Relaxed crystal structures

YZrH6 (Pm-3), relaxed in r2SCAN:
{"group": "Pm-3", "cell": {"a": 3.975}, "sites": [["Y", "1a", 0, 0, 0], ["Zr", "1b", 0.5, 0.5, 0.5], ["H", "6f", 0.2633, 0, 0.5]]}

YH3 (Pm-3n), relaxed in r2SCAN:
{"group": "Pm-3n", "cell": {"a": 4.125}, "sites": [["Y", "2a", 0, 0, 0], ["H", "6c", 0.25, 0, 0.5]]}

YThH6 (Pm-3), relaxed in r2SCAN:
{"group": "Pm-3", "cell": {"a": 4.242}, "sites": [["Y", "1a", 0, 0, 0], ["Th", "1b", 0.5, 0.5, 0.5], ["H", "6f", 0.2507, 0, 0.5]]}

YThH6 (Pm-3), relaxed in PBE:
{"group": "Pm-3", "cell": {"a": 4.244}, "sites": [["Y", "1a", 0, 0, 0], ["Th", "1b", 0.5, 0.5, 0.5], ["H", "6f", 0.2504, 0, 0.5]]}

YPaH6 (Pm-3), relaxed in r2SCAN:
{"group": "Pm-3", "cell": {"a": 4.154}, "sites": [["Y", "1a", 0, 0, 0], ["Pa", "1b", 0.5, 0.5, 0.5], ["H", "6f", 0.2583, 0, 0.5]]}

CaZrH6 (Pm-3), relaxed in r2SCAN:
{"group": "Pm-3", "cell": {"a": 3.969}, "sites": [["Ca", "1a", 0, 0, 0], ["Zr", "1b", 0.5, 0.5, 0.5], ["H", "6f", 0.2721, 0, 0.5]]}

CaYTc4 (F-43m), relaxed in PBE:
{"group": "F-43m", "cell": {"a": 7.632}, "sites": [["Ca", "4a", 0, 0, 0], ["Y", "4c", 0.25, 0.25, 0.25], ["Tc", "16e", 0.625, 0.625, 0.625]]}

CaYRh4 (F-43m), relaxed in PBE:
{"group": "F-43m", "cell": {"a": 7.55}, "sites": [["Ca", "4a", 0, 0, 0], ["Y", "4c", 0.25, 0.25, 0.25], ["Rh", "16e", 0.625, 0.625, 0.625]]}

CaYOs4 (F-43m), relaxed in r2SCAN:
{"group": "F-43m", "cell": {"a": 7.545}, "sites": [["Ca", "4a", 0, 0, 0], ["Y", "4c", 0.25, 0.25, 0.25], ["Os", "16e", 0.625, 0.625, 0.625]]}
